Relaxed structures: I4/mmm In(101) on R-3m CuAlO2(11-20)

6 cells of In(101) on 2 of CuAlO2(11-20), with [010] along [2-201]; the film is strained by −1.2% and −1.8% in the plane and +2.6% along its normal. The learned potential PET-MAD placed the film on the substrate, for up to three pairs of terminations. DFT then relaxed up to 6 Å on each side of the interface, with the rest of the substrate held and the rest of the film rigid, and the same atoms of each slab alone.

The interface (Al26Cu26In30O52), relaxed in r2SCAN+rVV10:
134
Lattice="-3.2728 5.6484 0 -6.5456 -5.6484 0 0 0 44.8" pbc="T T F"
O -6.728 -3.794 7.159
O -4.725 -1.868 7.154
Cu -4.908 -0.007 7.216
O -5.091 1.855 7.159
O -3.089 3.781 7.154
Cu -3.272 5.642 7.216
Al -6.545 2.819 7.405
Al -1.636 2.819 7.405
Al -5.729 -2.827 8.487
Al -4.092 2.822 8.487
O -7.311 -1.838 8.639
O -2.402 -1.838 8.639
O -7.417 1.834 8.641
O -2.507 1.834 8.641
Cu -7.366 -0.002 8.683
Cu -2.457 -0.002 8.683
O -6.56 -3.784 10.019
O -4.896 -1.866 10.018
Cu -9.817 -0.001 10.028
Cu -4.908 -0.001 10.028
O -4.924 1.864 10.019
O -3.26 3.783 10.018
Al -3.274 -2.825 10.085
Al -1.637 2.824 10.085
Al -5.729 -2.823 11.433
Al -4.092 2.825 11.433
O -7.361 -1.857 11.467
O -2.452 -1.857 11.467
Cu -7.363 -0.001 11.466
Cu -2.454 0 11.466
O -7.367 1.856 11.467
O -2.458 1.856 11.467
O -6.546 -3.786 12.876
Al -3.273 -2.824 12.876
O -4.909 -1.862 12.876
Cu -4.909 0 12.876
Cu 0 0 12.876
O -4.909 1.862 12.876
Al -1.636 2.824 12.876
O -3.273 3.786 12.876
Al -5.727 -2.824 14.293
O -7.364 -1.862 14.293
O -2.455 -1.862 14.293
Cu -7.364 0 14.293
Cu -2.455 0 14.293
O -7.364 1.862 14.293
O -2.455 1.862 14.293
Al -4.091 2.824 14.293
O -6.546 -3.786 15.71
Al -3.273 -2.824 15.71
O -4.909 -1.862 15.71
Cu -4.909 0 15.71
Cu 0 0 15.71
O -4.909 1.862 15.71
Al -1.636 2.824 15.71
O -3.273 3.786 15.71
Al -5.727 -2.824 17.127
O -7.364 -1.862 17.127
O -2.455 -1.862 17.127
Cu -7.364 0 17.127
Cu -2.455 0 17.127
O -7.364 1.862 17.127
O -2.455 1.862 17.127
Al -4.091 2.824 17.127
O -6.546 -3.786 18.544
Al -3.273 -2.824 18.544
O -4.909 -1.862 18.544
Cu -4.909 0 18.544
Cu 0 0 18.544
O -4.909 1.862 18.544
Al -1.636 2.824 18.544
O -3.273 3.786 18.544
Al -5.728 -2.823 19.974
O -7.364 -1.857 19.965
O -2.453 -1.857 19.961
Cu -7.364 0 19.955
Cu -2.454 0 19.955
O -7.364 1.857 19.958
O -2.455 1.857 19.962
Al -4.09 2.822 19.968
O -6.551 -3.787 21.38
Al -8.177 -2.827 21.367
Al -3.275 -2.826 21.355
O -4.905 -1.869 21.396
Cu -4.909 -0.005 21.392
Cu 0.001 0 21.384
O -4.914 1.861 21.383
O -3.264 3.786 21.386
O -7.342 -1.853 22.813
O -2.428 -1.847 22.788
Cu -7.357 -0.014 22.766
Cu -2.461 -0.002 22.771
O -7.381 1.828 22.785
O -2.485 1.842 22.794
Al -4.082 2.829 22.839
Al -5.735 -2.851 22.879
Al -6.545 2.805 24.088
Al -1.623 2.795 24.132
O -6.66 -3.832 24.161
O -4.792 -1.873 24.196
Cu -4.884 -0.006 24.211
O -4.996 1.868 24.185
O -3.173 3.773 24.211
Cu -3.273 5.634 24.195
In -4.269 2.961 26.244
In -2.776 0.032 26.367
In -6.583 0.33 26.494
In -4.728 -2.457 26.676
In -7.8 -2.53 27.025
In -6.315 -5.356 27.057
In -4.884 1.326 28.927
In -3.238 -1.491 29.324
In -1.675 1.248 29.484
In -3.298 4.015 29.477
In -6.454 -1.404 29.566
In -8.076 1.389 29.553
In -6.608 -3.294 32.222
In -8.245 -0.47 32.222
In -4.972 -0.47 32.222
In -1.699 -0.47 32.222
In -6.608 2.354 32.222
In -3.336 2.354 32.222
In -6.628 -5.194 34.939
In -8.264 -2.37 34.939
In -4.991 -2.37 34.939
In -6.628 0.454 34.939
In -3.355 0.454 34.939
In -4.991 3.278 34.939
In -5.008 -4.258 37.691
In -6.644 -1.434 37.691
In -3.372 -1.434 37.691
In -5.008 1.39 37.691
In -1.735 1.39 37.691
In -3.372 4.214 37.691

The strained slab of I4/mmm In(101) alone (In30), relaxed in r2SCAN+rVV10:
30
Lattice="-3.2728 5.6484 0 -6.5456 -5.6484 0 0 0 24" pbc="T T F"
In -6.429 -5.287 6.458
In -8.066 -2.463 6.457
In -4.793 -2.463 6.458
In -6.43 0.361 6.458
In -3.157 0.361 6.458
In -4.793 3.185 6.458
In -6.513 -1.512 9.176
In -3.24 -1.512 9.176
In -8.149 1.312 9.176
In -4.876 1.312 9.176
In -1.603 1.312 9.176
In -3.24 4.136 9.176
In -6.554 -3.402 11.98
In -8.19 -0.578 11.98
In -4.917 -0.578 11.98
In -1.645 -0.578 11.98
In -6.554 2.246 11.98
In -3.281 2.246 11.98
In -6.573 -5.302 14.697
In -8.209 -2.478 14.697
In -4.937 -2.478 14.697
In -6.573 0.346 14.697
In -3.3 0.346 14.697
In -4.937 3.17 14.697
In -6.59 -1.542 17.448
In -3.317 -1.542 17.448
In -8.226 1.282 17.448
In -4.953 1.282 17.448
In -1.68 1.282 17.448
In -3.317 4.106 17.448
